Relaxed structures from a DFT study of these cases:
- tricarbonyl(trimethylenemethane)ruthenium adsorbed on a full inhibitor layer of butylamine (bound by BuNH2 → C4H10N* + ½ H2; 6.1 per nm²) on bare Cu(111)
- the reaction Ru(tmm)(CO)3 → Ru(CO)3* + tmm* (Ru(tmm)(CO)3 = tricarbonyl(trimethylenemethane)ruthenium) at a full inhibitor layer of butylamine (bound by BuNH2 → C4H10N* + ½ H2; 6.1 per nm²) on bare Cu(111)
- the reaction Ru(tmm)(CO)3 → Ru(tmm)(CO)2* + CO* (Ru(tmm)(CO)3 = tricarbonyl(trimethylenemethane)ruthenium) at a full inhibitor layer of butylamine (bound by BuNH2 → C4H10N* + ½ H2; 6.1 per nm²) on bare Cu(111)
- tricarbonyl(trimethylenemethane)ruthenium adsorbed on a full inhibitor layer of butylamine (bound by BuNH2 → C4H10N* + ½ H2; 6.1 per nm²), less one molecule per cell, on bare Cu(111)
- the reaction Ru(tmm)(CO)3 → Ru(tmm)(CO)2* + CO* (Ru(tmm)(CO)3 = tricarbonyl(trimethylenemethane)ruthenium) at a full inhibitor layer of butylamine (bound by BuNH2 → C4H10N* + ½ H2; 6.1 per nm²), less one molecule per cell, on bare Cu(111)

They can include metastable forms and reference structures, such as a clean host or a free molecule. Learned potentials proposed many of the starting structures, and made any amorphous part.

A slab (C43Cu108H96N9O3Ru), relaxed in r2SCAN+rVV10 with the first 54 atoms held:
260
Lattice="13.0813 0 0 -6.5407 11.3288 0 0 0 32.5" pbc="T T F"
Cu 2.907 0 6
Cu 7.267 0 6
Cu 11.628 0 6
Cu 0.727 1.259 6
Cu 5.087 1.259 6
Cu 9.448 1.259 6
Cu -1.454 2.518 6
Cu 2.907 2.518 6
Cu 7.267 2.518 6
Cu 0.727 3.776 6
Cu 5.087 3.776 6
Cu 9.448 3.776 6
Cu -1.454 5.035 6
Cu 2.907 5.035 6
Cu 7.267 5.035 6
Cu -3.634 6.294 6
Cu 0.727 6.294 6
Cu 5.087 6.294 6
Cu -1.454 7.553 6
Cu 2.907 7.553 6
Cu 7.267 7.553 6
Cu -3.634 8.811 6
Cu 0.727 8.811 6
Cu 5.087 8.811 6
Cu -5.814 10.07 6
Cu -1.453 10.07 6
Cu 2.907 10.07 6
Cu 1.454 0 8.056
Cu 5.814 0 8.056
Cu 10.174 0 8.056
Cu -0.727 1.259 8.056
Cu 3.634 1.259 8.056
Cu 7.994 1.259 8.056
Cu 1.454 2.518 8.056
Cu 5.814 2.518 8.056
Cu 10.174 2.518 8.056
Cu -0.727 3.776 8.056
Cu 3.634 3.776 8.056
Cu 7.994 3.776 8.056
Cu -2.907 5.035 8.056
Cu 1.454 5.035 8.056
Cu 5.814 5.035 8.056
Cu -0.727 6.294 8.056
Cu 3.634 6.294 8.056
Cu 7.994 6.294 8.056
Cu -2.907 7.553 8.056
Cu 1.454 7.553 8.056
Cu 5.814 7.553 8.056
Cu -5.087 8.811 8.056
Cu -0.727 8.811 8.056
Cu 3.634 8.811 8.056
Cu -2.907 10.07 8.056
Cu 1.454 10.07 8.056
Cu 5.814 10.07 8.056
Cu 4.332 0.019 10.12
Cu 8.693 0.019 10.12
Cu 13.053 0.019 10.122
Cu 2.167 1.235 10.076
Cu 6.528 1.235 10.075
Cu 10.888 1.235 10.076
Cu 0.032 2.502 10.121
Cu 4.392 2.503 10.119
Cu 8.753 2.502 10.12
Cu 2.152 3.796 10.121
Cu 6.513 3.796 10.12
Cu 10.873 3.796 10.121
Cu -0.013 5.011 10.076
Cu 4.347 5.012 10.075
Cu 8.708 5.011 10.075
Cu -2.148 6.278 10.121
Cu 2.212 6.279 10.12
Cu 6.572 6.279 10.12
Cu -0.028 7.572 10.121
Cu 4.332 7.572 10.121
Cu 8.693 7.572 10.121
Cu -2.194 8.787 10.076
Cu 2.167 8.787 10.076
Cu 6.527 8.788 10.076
Cu -4.329 10.055 10.121
Cu 0.032 10.055 10.12
Cu 4.392 10.055 10.121
Cu 2.9 2.505 11.995
Cu 7.262 2.505 11.994
Cu 11.622 2.504 11.996
Cu 0.72 6.281 11.996
Cu 5.081 6.281 11.995
Cu 9.442 6.281 11.996
Cu -1.46 10.057 11.995
Cu 2.901 10.057 11.996
Cu 7.261 10.057 11.996
Cu 2.923 0.014 12.24
Cu 7.284 0.013 12.237
Cu 11.643 0.013 12.241
Cu 0.732 1.278 12.241
Cu 5.092 1.279 12.236
Cu 9.454 1.279 12.239
Cu 0.743 3.789 12.24
Cu 5.104 3.79 12.237
Cu 9.465 3.79 12.238
Cu -1.447 5.055 12.24
Cu 2.912 5.056 12.238
Cu 7.273 5.056 12.238
Cu -1.438 7.566 12.241
Cu 2.923 7.566 12.241
Cu 7.284 7.567 12.24
Cu -3.627 8.832 12.241
Cu 0.732 8.831 12.239
Cu 5.093 8.831 12.241
N 1.79 0.579 13.782
N 6.149 0.581 13.775
N 10.507 0.576 13.781
N -0.392 4.352 13.781
N 3.97 4.355 13.776
N 8.333 4.359 13.778
N -2.569 8.134 13.782
N 1.786 8.128 13.781
N 6.151 8.133 13.782
H -0.864 3.546 14.176
H 3.5 3.549 14.175
H 7.863 3.553 14.175
H -3.041 7.329 14.18
H 1.315 7.322 14.176
H 5.683 7.325 14.179
H -5.217 11.1 14.18
H -0.861 11.105 14.176
H 3.494 11.099 14.176
H 3.363 1.525 14.843
H 7.722 1.533 14.829
H 12.075 1.526 14.844
H 1.829 2.412 14.847
H 6.186 2.416 14.836
H 1.179 5.297 14.845
H 5.544 5.303 14.832
H 9.903 5.31 14.839
H 4.008 6.185 14.847
H 8.365 6.191 14.847
H -0.996 9.086 14.836
H 3.352 9.082 14.845
H 7.724 9.076 14.845
H 6.192 9.965 14.848
C 2.269 1.403 14.903
C 6.629 1.408 14.893
C 10.982 1.397 14.906
H 10.536 2.404 14.855
C 0.086 5.172 14.906
C 4.452 5.177 14.898
C 8.81 5.184 14.9
H -0.357 6.18 14.854
C -2.089 8.958 14.903
C 2.26 8.951 14.906
C 6.63 8.955 14.904
H -2.535 9.964 14.853
H 1.812 9.956 14.857
C 1.909 0.773 16.24
C 6.274 0.779 16.23
C 10.628 0.759 16.239
C -0.274 4.536 16.239
C 4.1 4.541 16.233
C 8.451 4.547 16.233
C -2.437 8.321 16.239
C 1.906 8.309 16.239
C 6.268 8.324 16.24
H 0.818 0.643 16.279
H 5.185 0.645 16.274
H 9.539 0.616 16.278
H 0.155 3.525 16.269
H 4.53 3.53 16.259
H 8.887 3.539 16.265
H -1.364 4.404 16.279
H 3.011 4.409 16.28
H 7.362 4.406 16.268
H -2.001 7.313 16.269
H 2.348 7.304 16.27
H 6.692 7.311 16.271
H -3.526 8.181 16.284
H 0.818 8.164 16.277
H 5.177 8.197 16.28
H -4.204 11.091 16.274
H 0.164 11.098 16.264
H 4.526 11.081 16.271
C 6.739 1.571 17.444
H -0.915 1.691 17.418
H 3.459 1.694 17.413
H 7.825 1.711 17.392
H 1.949 2.573 17.417
H 6.309 2.579 17.409
H 10.649 2.557 17.42
H 1.276 5.447 17.421
H -3.095 5.472 17.425
H 5.657 5.461 17.395
H -0.23 6.332 17.421
H 4.143 6.332 17.423
H 8.472 6.342 17.417
H -5.259 9.234 17.415
H -0.892 9.259 17.407
H 3.441 9.254 17.414
H -2.414 10.116 17.426
H 1.912 10.101 17.431
H 6.317 10.121 17.421
C 2.372 1.562 17.456
C 11.08 1.55 17.459
C 0.188 5.32 17.459
C 4.571 5.323 17.45
C 8.899 5.334 17.457
C -1.977 9.112 17.456
C 2.357 9.1 17.46
C 6.734 9.108 17.458
C 1.988 0.898 18.772
C 6.372 0.898 18.758
C 10.699 0.879 18.772
H 0.226 3.649 18.847
H 4.645 3.645 18.825
H 8.947 3.662 18.841
H 7.419 4.54 18.833
C 4.207 4.645 18.764
C -0.203 4.653 18.771
C 8.504 4.66 18.765
H -1.881 7.44 18.838
H 2.451 7.421 18.832
H 6.778 7.439 18.847
C -2.34 8.431 18.769
C 1.995 8.413 18.771
C 6.347 8.441 18.772
H -4.116 11.226 18.849
H 0.273 11.228 18.825
H 4.604 11.212 18.849
H 0.903 0.787 18.856
H 5.289 0.78 18.854
H 9.615 0.758 18.853
H 3.123 4.534 18.863
H -1.289 4.554 18.857
H -3.422 8.292 18.857
H 0.912 8.282 18.863
H 5.261 8.335 18.855
H 2.333 1.48 19.629
H 6.723 1.472 19.619
H 11.035 1.464 19.632
H 0.147 5.229 19.631
H 4.558 5.219 19.623
H 8.835 5.239 19.629
H -2.008 9.018 19.629
H 2.336 8.992 19.633
H 6.693 9.02 19.631
O -2.309 6.111 21.346
O 2.369 6.096 21.313
O 0.037 10.142 21.342
C -1.41 6.619 21.838
C 1.481 6.612 21.815
C 0.041 9.11 21.837
Ru 0.045 7.441 22.77
C 0.061 6.036 24.516
C -1.139 8.129 24.544
C 1.273 8.122 24.515
H -0.858 5.476 24.636
H 0.98 5.471 24.614
H 2.219 7.605 24.613
H 1.305 9.198 24.635
H -2.085 7.616 24.664
H -1.162 9.205 24.664
C 0.069 7.427 24.849

A slab (C39Cu108H86N8O3Ru), relaxed in r2SCAN+rVV10 with the first 54 atoms held:
245
Lattice="13.0813 0 0 -6.5407 11.3288 0 0 0 30" pbc="T T F"
Cu 2.907 0 6
Cu 7.267 0 6
Cu 11.628 0 6
Cu 0.727 1.259 6
Cu 5.087 1.259 6
Cu 9.448 1.259 6
Cu -1.454 2.518 6
Cu 2.907 2.518 6
Cu 7.267 2.518 6
Cu 0.727 3.776 6
Cu 5.087 3.776 6
Cu 9.448 3.776 6
Cu -1.454 5.035 6
Cu 2.907 5.035 6
Cu 7.267 5.035 6
Cu -3.634 6.294 6
Cu 0.727 6.294 6
Cu 5.087 6.294 6
Cu -1.454 7.553 6
Cu 2.907 7.553 6
Cu 7.267 7.553 6
Cu -3.634 8.811 6
Cu 0.727 8.811 6
Cu 5.087 8.811 6
Cu -5.814 10.07 6
Cu -1.453 10.07 6
Cu 2.907 10.07 6
Cu 1.454 0 8.056
Cu 5.814 0 8.056
Cu 10.174 0 8.056
Cu -0.727 1.259 8.056
Cu 3.634 1.259 8.056
Cu 7.994 1.259 8.056
Cu 1.454 2.518 8.056
Cu 5.814 2.518 8.056
Cu 10.174 2.518 8.056
Cu -0.727 3.776 8.056
Cu 3.634 3.776 8.056
Cu 7.994 3.776 8.056
Cu -2.907 5.035 8.056
Cu 1.454 5.035 8.056
Cu 5.814 5.035 8.056
Cu -0.727 6.294 8.056
Cu 3.634 6.294 8.056
Cu 7.994 6.294 8.056
Cu -2.907 7.553 8.056
Cu 1.454 7.553 8.056
Cu 5.814 7.553 8.056
Cu -5.087 8.811 8.056
Cu -0.727 8.811 8.056
Cu 3.634 8.811 8.056
Cu -2.907 10.07 8.056
Cu 1.454 10.07 8.056
Cu 5.814 10.07 8.056
Cu 4.326 0.019 10.124
Cu 8.699 0.01 10.143
Cu 13.047 0.02 10.122
Cu 2.164 1.235 10.076
Cu 6.531 1.232 10.081
Cu 10.889 1.238 10.082
Cu 0.031 2.511 10.125
Cu 4.393 2.501 10.122
Cu 8.756 2.498 10.122
Cu 2.154 3.791 10.12
Cu 6.515 3.79 10.123
Cu 10.88 3.8 10.124
Cu -0.005 5.027 10.1
Cu 4.348 5.007 10.078
Cu 8.708 5.01 10.077
Cu -2.155 6.279 10.12
Cu 2.199 6.263 10.11
Cu 6.574 6.274 10.124
Cu -0.036 7.554 10.11
Cu 4.36 7.562 10.08
Cu 8.69 7.572 10.122
Cu -2.198 8.787 10.078
Cu 2.176 8.803 10.055
Cu 6.522 8.789 10.081
Cu -4.336 10.055 10.123
Cu 0.009 10.075 10.08
Cu 4.38 10.056 10.143
Cu 2.898 2.508 11.996
Cu 7.263 2.488 11.998
Cu 11.627 2.515 12.007
Cu 5.078 6.282 11.995
Cu 9.444 6.282 11.997
Cu -1.458 10.057 11.995
Cu 7.244 10.05 11.998
Cu 0.766 6.362 12.072
Cu 2.907 7.567 12.106
Cu 0.74 8.819 12.106
Cu 2.868 10.002 12.07
Cu 2.912 0.012 12.239
Cu 11.628 0.006 12.242
Cu 0.724 1.287 12.233
Cu 5.089 1.27 12.242
Cu 9.453 1.263 12.243
Cu 0.75 3.815 12.239
Cu 5.103 3.786 12.242
Cu 9.474 3.789 12.233
Cu 7.275 5.046 12.24
Cu -1.431 5.075 12.238
Cu 2.916 5.077 12.245
Cu -1.421 7.582 12.245
Cu 7.276 7.561 12.242
Cu -3.633 8.83 12.244
Cu 5.065 8.814 12.259
Cu 0.741 11.313 12.257
N 1.761 0.557 13.769
N 6.129 0.565 13.781
N 10.499 0.563 13.791
N 3.956 4.331 13.776
N 8.329 4.329 13.771
N -0.323 4.478 13.781
N -2.583 8.115 13.778
N 6.143 8.103 13.783
H 3.468 3.528 14.158
H 7.877 3.509 14.161
H -0.778 3.689 14.229
H -3.032 7.292 14.164
H 5.657 7.304 14.175
H -5.259 11.08 14.156
H -0.85 11.069 14.177
H 3.499 11.093 14.222
H 1.278 5.493 14.745
H -0.249 6.369 14.749
H 3.309 1.524 14.844
H 12.099 1.552 14.769
H 6.201 2.395 14.842
H 10.572 2.446 14.76
C 0.189 5.365 14.847
H 8.392 6.158 14.839
C 2.22 1.373 14.905
C 6.617 1.377 14.907
C 11.007 1.438 14.863
H 7.714 1.471 14.863
H 1.755 2.372 14.868
C 4.405 5.148 14.916
C 8.807 5.139 14.904
H 9.905 5.236 14.866
H 5.493 5.306 14.856
H 3.932 6.142 14.886
C -2.092 8.914 14.914
C 6.597 8.929 14.913
H -0.994 8.997 14.879
H 7.69 9.062 14.865
H -2.495 9.938 14.852
H 6.147 9.933 14.857
H 5.126 0.643 16.249
C 1.878 0.711 16.23
C 6.22 0.755 16.236
C 10.683 0.9 16.247
H 4.536 3.477 16.243
C 4.068 4.471 16.235
C 8.405 4.517 16.231
C -0.137 4.789 16.213
C -2.507 8.292 16.238
C 6.227 8.285 16.239
H 0.795 0.529 16.261
H 9.595 0.783 16.338
H 8.792 3.489 16.267
H 0.294 3.78 16.274
H 2.984 4.297 16.271
H 7.31 4.43 16.258
H -1.225 4.656 16.282
H -2.126 7.262 16.273
H 6.651 7.272 16.259
H -3.602 8.212 16.256
H 5.136 8.163 16.278
H -4.187 11.05 16.26
H 0.094 11.069 16.287
H 4.565 11.219 16.344
H -0.794 1.909 17.265
H 10.778 2.791 17.27
H 1.429 5.74 17.346
H 3.372 1.703 17.414
C 11.203 1.786 17.373
H 1.819 2.502 17.416
H 6.304 2.579 17.371
H -3.103 5.375 17.417
H 5.578 5.45 17.411
C 0.342 5.605 17.407
H 8.502 6.31 17.414
H -0.093 6.611 17.363
H -5.304 9.224 17.395
H -2.38 10.09 17.411
C 2.293 1.514 17.454
C 6.659 1.546 17.459
H 7.753 1.609 17.481
C 4.503 5.245 17.471
C 8.886 5.284 17.454
H 4.014 6.227 17.479
C 6.698 9.05 17.467
C -2.033 9.052 17.469
H -0.937 9.104 17.467
H 6.238 10.044 17.479
O 2.457 9.777 17.754
C -0.029 4.928 18.723
H 0.858 0.669 18.846
C 1.937 0.826 18.765
H 5.06 0.881 18.768
C 6.152 0.942 18.762
C 10.89 1.238 18.758
H 4.67 3.515 18.769
H 8.883 3.618 18.845
H 0.409 3.927 18.782
C 4.197 4.5 18.764
H 7.384 4.545 18.838
C 8.472 4.629 18.765
H -1.114 4.811 18.808
H 6.838 7.327 18.78
C 6.383 8.322 18.767
H -3.614 8.365 18.788
C -2.522 8.424 18.767
H -4.125 11.174 18.838
H 11.323 0.243 18.891
H 9.81 1.148 18.911
H 3.121 4.345 18.886
H -2.14 7.405 18.882
H 5.304 8.189 18.892
C 2.479 9.689 18.895
H -0.008 11.255 18.9
H 11.286 1.883 19.546
H 2.254 1.417 19.627
H 6.458 1.536 19.625
H 4.558 5.046 19.637
H 8.821 5.201 19.627
H 0.313 5.491 19.594
H 6.754 8.871 19.634
H -2.204 9.002 19.637
H 2.459 6.77 19.662
H 0.246 7.873 19.777
C 2.675 7.173 20.645
C 0.516 8.245 20.757
Ru 2.438 9.396 20.785
H 3.571 6.799 21.125
C 4.248 9.85 21.206
H -0.281 8.709 21.325
C 1.747 11.091 21.338
C 1.592 7.622 21.463
O 5.317 10.122 21.511
O 7.879 0.757 21.729
C 1.981 8.279 22.673
H 2.86 7.926 23.198
H 1.216 8.742 23.283

A slab (C39Cu108H86N8O3Ru), relaxed in r2SCAN+rVV10 with the first 54 atoms held:
245
Lattice="13.0813 0 0 -6.5407 11.3288 0 0 0 30" pbc="T T F"
Cu 2.907 0 6
Cu 7.267 0 6
Cu 11.628 0 6
Cu 0.727 1.259 6
Cu 5.087 1.259 6
Cu 9.448 1.259 6
Cu -1.454 2.518 6
Cu 2.907 2.518 6
Cu 7.267 2.518 6
Cu 0.727 3.776 6
Cu 5.087 3.776 6
Cu 9.448 3.776 6
Cu -1.454 5.035 6
Cu 2.907 5.035 6
Cu 7.267 5.035 6
Cu -3.634 6.294 6
Cu 0.727 6.294 6
Cu 5.087 6.294 6
Cu -1.454 7.553 6
Cu 2.907 7.553 6
Cu 7.267 7.553 6
Cu -3.634 8.811 6
Cu 0.727 8.811 6
Cu 5.087 8.811 6
Cu -5.814 10.07 6
Cu -1.453 10.07 6
Cu 2.907 10.07 6
Cu 1.454 0 8.056
Cu 5.814 0 8.056
Cu 10.174 0 8.056
Cu -0.727 1.259 8.056
Cu 3.634 1.259 8.056
Cu 7.994 1.259 8.056
Cu 1.454 2.518 8.056
Cu 5.814 2.518 8.056
Cu 10.174 2.518 8.056
Cu -0.727 3.776 8.056
Cu 3.634 3.776 8.056
Cu 7.994 3.776 8.056
Cu -2.907 5.035 8.056
Cu 1.454 5.035 8.056
Cu 5.814 5.035 8.056
Cu -0.727 6.294 8.056
Cu 3.634 6.294 8.056
Cu 7.994 6.294 8.056
Cu -2.907 7.553 8.056
Cu 1.454 7.553 8.056
Cu 5.814 7.553 8.056
Cu -5.087 8.811 8.056
Cu -0.727 8.811 8.056
Cu 3.634 8.811 8.056
Cu -2.907 10.07 8.056
Cu 1.454 10.07 8.056
Cu 5.814 10.07 8.056
Cu 4.326 0.02 10.125
Cu 8.7 0.011 10.142
Cu 13.048 0.021 10.121
Cu 2.165 1.236 10.076
Cu 6.531 1.233 10.081
Cu 10.89 1.24 10.082
Cu 0.032 2.512 10.123
Cu 4.394 2.501 10.123
Cu 8.755 2.499 10.121
Cu 2.155 3.792 10.119
Cu 6.515 3.791 10.123
Cu 10.88 3.801 10.123
Cu -0.004 5.028 10.099
Cu 4.349 5.008 10.078
Cu 8.708 5.011 10.076
Cu -2.154 6.28 10.119
Cu 2.2 6.264 10.109
Cu 6.575 6.274 10.125
Cu -0.035 7.555 10.109
Cu 4.361 7.563 10.079
Cu 8.69 7.574 10.123
Cu -2.198 8.788 10.078
Cu 2.176 8.805 10.055
Cu 6.523 8.79 10.081
Cu -4.335 10.056 10.124
Cu 0.009 10.076 10.08
Cu 4.38 10.057 10.142
Cu -1.453 2.518 12.005
Cu 2.899 2.509 11.996
Cu 7.262 2.489 11.998
Cu 5.079 6.283 11.994
Cu 9.444 6.282 11.996
Cu -1.459 10.058 11.995
Cu 7.245 10.051 11.998
Cu 0.767 6.364 12.07
Cu 2.908 7.57 12.104
Cu 0.741 8.821 12.105
Cu 2.869 10.004 12.07
Cu 2.912 0.013 12.243
Cu 11.629 0.008 12.241
Cu 0.724 1.29 12.228
Cu 5.089 1.27 12.245
Cu 9.454 1.264 12.241
Cu 0.752 3.817 12.235
Cu 5.102 3.786 12.246
Cu 9.475 3.79 12.229
Cu 7.275 5.045 12.242
Cu -1.43 5.076 12.239
Cu 2.917 5.079 12.241
Cu -1.42 7.583 12.241
Cu 7.276 7.56 12.245
Cu -3.633 8.829 12.245
Cu 5.067 8.818 12.255
Cu 0.742 11.314 12.256
N 1.758 0.565 13.77
N 6.13 0.559 13.782
N 10.505 0.573 13.79
N 3.954 4.337 13.776
N 8.326 4.319 13.769
N -0.316 4.483 13.78
N -2.583 8.108 13.775
N 6.14 8.108 13.781
H 3.459 3.54 14.16
H 7.878 3.495 14.155
H -0.767 3.694 14.23
H -3.026 7.279 14.158
H 5.639 7.319 14.173
H -5.273 11.095 14.157
H -0.846 11.06 14.173
H 3.505 11.107 14.228
H 12.105 1.58 14.747
H 1.295 5.481 14.745
H -0.218 6.38 14.733
H 3.295 1.556 14.836
H 6.21 2.384 14.85
H 10.569 2.46 14.752
H 5.48 5.338 14.848
C 0.205 5.37 14.841
H 8.41 6.144 14.837
H 7.68 9.097 14.843
H -2.484 9.928 14.85
C 2.209 1.388 14.905
C 6.619 1.363 14.914
H 7.717 1.451 14.876
C 11.015 1.456 14.854
H 1.727 2.379 14.873
C 8.81 5.12 14.906
C 4.395 5.162 14.914
H 9.909 5.201 14.876
H 3.906 6.149 14.886
C -2.092 8.901 14.915
C 6.592 8.936 14.911
H -0.993 8.973 14.89
H 6.115 9.928 14.875
H 5.116 0.636 16.245
C 1.887 0.717 16.231
C 6.21 0.739 16.238
C 10.713 0.92 16.243
C 4.076 4.482 16.236
C 8.389 4.504 16.231
C -0.138 4.811 16.21
H 6.731 7.272 16.243
H -3.62 8.212 16.242
C -2.524 8.282 16.234
C 6.264 8.267 16.236
H 0.809 0.509 16.265
H 9.627 0.786 16.344
H 4.57 3.502 16.25
H 8.751 3.467 16.265
H 0.277 3.796 16.282
H 2.997 4.28 16.271
H 7.292 4.445 16.257
H -1.229 4.694 16.272
H -2.153 7.248 16.272
H 5.18 8.1 16.285
H 0.075 11.048 16.285
H -4.154 11.067 16.257
H 4.611 11.247 16.34
H 10.794 2.82 17.247
H -0.772 1.948 17.254
H -0.072 6.644 17.339
H 3.359 1.744 17.414
C 11.226 1.819 17.361
H 1.787 2.504 17.419
H 6.301 2.553 17.39
H 9.985 5.315 17.418
H 5.554 5.509 17.413
C 0.342 5.63 17.4
H 1.433 5.742 17.352
H 8.54 6.294 17.411
H -5.301 9.276 17.38
H -2.395 10.076 17.411
C 2.286 1.529 17.455
C 6.649 1.517 17.469
H 7.744 1.575 17.495
C 4.484 5.277 17.468
C 8.891 5.257 17.454
H 3.969 6.245 17.465
C -2.055 9.036 17.47
C 6.713 9.043 17.466
H -0.959 9.082 17.477
H 6.2 10.011 17.495
O 2.807 9.605 17.704
C 10.91 1.283 18.749
C -0.06 4.977 18.719
H 0.873 0.643 18.844
C 1.947 0.83 18.765
H 5.043 0.83 18.757
C 6.135 0.902 18.764
H 4.691 3.564 18.786
H 8.832 3.594 18.849
H 0.373 3.975 18.805
C 4.188 4.535 18.765
H 7.366 4.571 18.839
C 8.456 4.618 18.766
H -1.146 4.865 18.782
H 6.962 7.314 18.753
H -3.651 8.343 18.768
C 6.458 8.284 18.761
C -2.559 8.406 18.762
C 2.743 9.576 18.846
H -4.088 11.191 18.837
H 11.365 0.3 18.904
H 9.831 1.168 18.886
H 3.116 4.348 18.878
H -2.174 7.39 18.883
H 5.39 8.093 18.902
H -0.014 11.218 18.902
H 11.277 1.948 19.533
H 2.247 1.428 19.628
H 6.425 1.494 19.633
H 4.525 5.101 19.636
H 8.825 5.18 19.627
H 0.265 5.554 19.587
H 6.816 8.84 19.629
H -2.257 8.986 19.636
H 2.385 6.72 19.747
H 0.284 8.031 19.661
C 0.531 8.43 20.638
C 2.577 7.151 20.722
Ru 2.551 9.392 20.742
H -0.249 8.998 21.129
C 2.01 11.177 21.164
H 3.398 6.717 21.279
C 4.366 9.698 21.264
C 1.494 7.745 21.444
O 8.236 0.905 21.468
O 5.434 9.882 21.629
C 1.87 8.425 22.645
H 2.675 8.017 23.244
H 1.118 8.991 23.18
